Relaxed point defects in Ba2Bi2O5 (P21/c)

Each is one defect in a periodic cell, named by the atoms that it adds and removes. Nearby atoms may have rearranged, and its site needn't be the most stable one. Unless it was free, the lattice is the bulk crystal's, which may come from another functional.

P in place of one O atom (Ba12Bi12O29P, charge -1), loosely relaxed in r2SCAN:
54
Lattice="1.0898 7.5428 -6.0699 8.5045 0 -6.0986 -6.3249 -7.5428 -6.0413" pbc="T T T"
Bi 3.424 -0.954 -13.762
O 4.817 0.593 -13.766
Ba 5.15 3.204 -13.706
Bi 1.428 -4.479 -13.533
Ba -0.337 -0.532 -13.346
O -2.734 -1.954 -12.349
O 4.502 -2.024 -12.293
O 2.212 0.095 -12.221
O -0.204 -5.232 -11.833
O -0.228 1.975 -11.809
O 4.163 3.009 -11.069
Bi 2.842 4.577 -10.851
O 6.992 6.944 -10.859
Bi 2.858 -2.956 -10.685
Ba 4.585 0.537 -10.719
O -0.297 -0.691 -10.563
Ba 6.477 4.41 -10.498
Bi 0.817 -6.498 -10.43
O 4.279 -4.435 -10.418
Ba -2.635 0.544 -10.371
Bi 0.984 0.955 -10.412
Ba -0.929 -3.151 -10.281
O 4.092 5.433 -9.429
O 3.878 -1.753 -9.287
O 1.627 3.452 -9.272
O -3.399 -1.926 -9.246
O 1.574 -3.832 -9.045
O 6.603 1.916 -8.913
O -0.944 -5.696 -8.801
O -0.622 1.604 -8.768
O -3.615 -7.043 -8.274
O 6.369 4.615 -7.869
Bi 2.483 6.463 -7.918
O 3.645 0.676 -7.757
Ba -3.398 -4.502 -7.727
Bi 2.269 -0.873 -7.734
Ba 4.152 3.21 -7.662
O -0.943 4.413 -7.667
Ba 5.991 -0.555 -7.514
Bi 0.295 -4.747 -7.39
O -1.011 -3.121 -7.421
Bi 0.394 2.823 -7.391
Ba -1.337 -0.592 -7.163
P -6.033 -6.88 -6.351
O 3.358 -1.956 -6.308
O 1.078 0.146 -6.068
O -1.253 2.059 -5.826
O 3.099 3.1 -4.77
Ba 3.507 0.535 -4.734
Bi 1.812 4.708 -4.741
Ba -1.931 -3.201 -4.365
O -1.519 -0.608 -4.413
Bi -0.204 1.064 -4.266
O 0.537 3.565 -3.275

P in place of one O atom (Ba12Bi12O29P, charge +1), loosely relaxed in r2SCAN:
54
Lattice="1.0898 7.5428 -6.0699 8.5045 0 -6.0986 -6.3249 -7.5428 -6.0413" pbc="T T T"
Bi 3.261 -1.706 -13.886
Ba 5.27 3.384 -13.68
O 0.21 -3.127 -13.621
Ba -0.177 -0.506 -13.561
P 3.417 0.817 -13.457
Bi 1.448 -4.806 -13.419
O -2.922 -2.031 -12.334
O 2.446 0.207 -12.182
O -0.171 2.119 -11.925
Ba -2.751 0.542 -10.864
O -0.328 -0.603 -10.811
Bi 2.978 -2.929 -10.694
Bi 2.92 4.692 -10.726
O 4.295 3.151 -10.621
Ba -0.753 -3.135 -10.527
Ba 4.674 0.596 -10.502
Bi 0.988 -6.527 -10.354
Bi 0.874 1.054 -10.442
Ba 6.633 4.338 -10.366
O 7.129 6.901 -10.416
O 4.231 -4.532 -10.349
O 4.053 -1.798 -9.285
O -3.629 -1.733 -9.34
O 4.02 5.784 -9.288
O 1.651 3.621 -9.182
O -5.664 -3.784 -9.077
O 1.652 -3.602 -9.07
O -0.657 -5.628 -8.893
O -0.668 1.672 -8.865
O 6.727 1.71 -8.878
Ba -3.12 -4.451 -7.862
O -0.963 -2.92 -7.796
Bi 2.33 -0.883 -7.74
O 3.706 0.682 -7.684
Ba 4.129 3.234 -7.707
Bi 2.351 6.637 -7.744
O -0.842 4.448 -7.603
O -3.676 -6.923 -7.549
Bi 0.424 -4.47 -7.449
Bi 0.431 2.809 -7.443
Ba -1.594 -0.554 -7.34
Ba 6.1 -0.576 -7.301
O -3.805 -2.263 -6.312
O 3.473 -1.903 -6.268
O -6.287 -7.535 -6.059
O 1.097 0.078 -6.129
O 6.158 1.994 -5.9
O -1.232 2.059 -5.849
Ba 3.62 0.559 -4.762
Bi 1.805 4.617 -4.831
O 3.208 3.11 -4.652
O -1.479 -0.643 -4.621
Bi -0.124 0.914 -4.452
Ba -1.936 -3.179 -4.347

P in place of one O atom (Ba12Bi12O29P, charge +3), loosely relaxed in r2SCAN:
54
Lattice="1.0898 7.5428 -6.0699 8.5045 0 -6.0986 -6.3249 -7.5428 -6.0413" pbc="T T T"
O 1.107 -0.862 -15.738
O 2.674 -3.575 -14.874
O 5.134 0.6 -14.122
Bi 2.252 -1.63 -13.978
Ba 5.2 3.287 -13.848
Bi 1.366 -4.831 -13.365
Ba -0.612 -0.444 -13.435
O 0.113 -3.151 -13.215
O 2.188 0.194 -12.206
O 9.5 7.294 -12.03
O -0.095 2.07 -11.927
Ba 4.757 0.639 -11.007
Ba -2.766 0.664 -10.91
Bi 2.972 4.844 -10.813
Bi 2.932 -2.853 -10.742
O 4.251 3.189 -10.679
O -3.136 -4.338 -10.565
O 4.393 -4.318 -10.601
Bi 1.119 0.958 -10.576
Ba 6.627 4.284 -10.639
Ba -0.767 -3.144 -10.474
Bi 1.067 -6.658 -10.376
O -0.357 -0.494 -10.424
O 3.989 -1.592 -9.416
O 3.998 5.948 -9.317
O 1.733 -3.726 -9.246
O -2.957 -1.578 -9.221
O 1.715 4.131 -9.098
O -0.736 -5.684 -8.889
O 6.631 1.944 -8.943
P -3.792 -0.888 -8.113
Ba 4.121 3.254 -7.883
Ba -3.223 -4.288 -7.848
O -1.019 4.436 -7.765
Bi 2.259 6.634 -7.849
Bi 2.53 -0.852 -7.714
Ba 6.102 -0.539 -7.686
O -3.947 -6.759 -7.558
O 3.776 0.752 -7.605
O -0.818 -3.053 -7.457
Bi 0.494 3.009 -7.508
Bi 0.394 -4.728 -7.408
Ba -0.825 -0.512 -7.444
O -3.488 -1.574 -6.743
O 3.355 5.554 -6.361
O 3.686 -1.903 -6.296
O 1.286 0.045 -5.9
O -1.209 2.001 -5.943
O 6.125 1.658 -5.815
Bi 1.799 4.677 -5.022
Ba 3.733 0.688 -4.776
Ba -1.76 -3.054 -4.525
O -1.361 -0.543 -4.433
Bi -0.052 1.063 -4.437

P in place of one O atom (Ba12Bi12O29P, atomic moments summing to 0.6 μB), loosely relaxed in r2SCAN:
54
Lattice="1.0898 7.5428 -6.0699 8.5045 0 -6.0986 -6.3249 -7.5428 -6.0413" pbc="T T T"
Bi 3.423 -0.941 -13.77
O 4.824 0.598 -13.779
O 0.109 -2.977 -13.75
Ba 5.161 3.203 -13.715
Bi 1.369 -4.618 -13.545
Ba -0.315 -0.523 -13.354
O -2.813 -1.894 -12.354
O 4.48 -2.021 -12.295
O 2.204 0.137 -12.253
O -0.226 -5.27 -11.824
O -0.216 1.974 -11.83
O 4.2 3.018 -11.061
Bi 2.874 4.571 -10.847
O 7.01 6.938 -10.812
Bi 2.857 -2.973 -10.718
Ba 4.585 0.534 -10.72
O -0.286 -0.688 -10.58
O 4.29 -4.435 -10.455
Ba 6.495 4.4 -10.467
Bi 0.773 -6.465 -10.353
Ba -2.612 0.558 -10.366
Bi 0.994 0.954 -10.426
Ba -0.926 -3.142 -10.3
O 4.116 5.44 -9.394
O -3.38 -1.922 -9.254
O 3.83 -1.766 -9.296
O 1.667 3.497 -9.262
O 1.564 -3.882 -9.088
O 6.534 1.877 -8.927
O -0.905 -5.703 -8.814
O -0.611 1.622 -8.787
O -3.602 -7.01 -8.286
Bi 2.521 6.473 -8
O 3.607 0.673 -7.77
Ba -3.378 -4.469 -7.703
Bi 2.259 -0.895 -7.734
O -0.936 4.42 -7.668
Ba 4.105 3.192 -7.64
Ba 5.935 -0.587 -7.486
Bi 0.313 -4.728 -7.381
O -1.006 -3.119 -7.442
Bi 0.396 2.831 -7.397
Ba -1.353 -0.601 -7.202
P -6.044 -6.882 -6.327
O 3.39 -1.936 -6.306
O 1.066 0.134 -6.039
O -1.224 2.079 -5.831
O 3.071 3.12 -4.813
Ba 3.517 0.555 -4.747
Bi 1.786 4.721 -4.71
O -1.519 -0.622 -4.462
Ba -1.915 -3.209 -4.363
Bi -0.193 1.01 -4.323
O 0.533 3.636 -3.153

P in place of one O atom (Ba12Bi12O29P, charge +2, atomic moments summing to 0.7 μB), loosely relaxed in r2SCAN:
54
Lattice="1.0898 7.5428 -6.0699 8.5045 0 -6.0986 -6.3249 -7.5428 -6.0413" pbc="T T T"
O 2.736 -3.488 -15.151
Bi 2.317 -1.551 -14.079
O 5.084 0.544 -13.935
Ba 5.203 3.249 -13.801
O 0.137 -3.067 -13.492
Bi 1.397 -4.779 -13.352
Ba -0.597 -0.478 -13.353
O -2.921 -1.884 -12.378
O 2.178 -0.102 -12.055
O -0.015 2.069 -11.955
O -0.128 -5.449 -11.874
Ba 4.818 0.606 -10.859
O 7.003 6.865 -10.875
Ba -2.898 0.614 -10.843
Bi 2.937 4.776 -10.791
Bi 2.955 -2.856 -10.735
Bi 1.122 0.934 -10.563
O 4.196 3.116 -10.648
Bi 0.921 -6.701 -10.478
O -3.135 -4.272 -10.533
Ba 6.533 4.349 -10.495
Ba -0.769 -3.091 -10.437
O -0.441 -0.421 -10.377
O 4.024 -1.646 -9.358
O 4.036 5.866 -9.35
O 1.741 -3.732 -9.223
O -2.953 -1.611 -9.045
O 1.728 4.034 -9.011
O -0.724 -5.806 -8.893
O 6.699 1.857 -8.895
P -3.722 -0.979 -7.86
Bi 2.295 6.669 -7.857
Ba -3.229 -4.295 -7.796
Ba 4.133 3.255 -7.79
O -1.014 4.381 -7.807
O -3.861 -6.754 -7.675
Bi 2.508 -0.857 -7.738
O -0.768 -3.103 -7.586
O 3.804 0.713 -7.558
Bi 0.436 -4.763 -7.479
Ba 6.113 -0.586 -7.529
Ba -0.792 -0.515 -7.372
Bi 0.495 2.983 -7.442
O -3.231 -1.602 -6.522
O 3.502 -2.052 -6.332
O 8.467 0.194 -6.249
O 1.282 0.046 -5.904
O -1.254 2.011 -5.877
Bi 1.752 4.686 -4.95
Ba 3.635 0.674 -4.73
O -4.091 -4.351 -4.51
Ba -1.746 -3.068 -4.467
O -1.288 -0.57 -4.392
Bi -0.071 1.098 -4.379
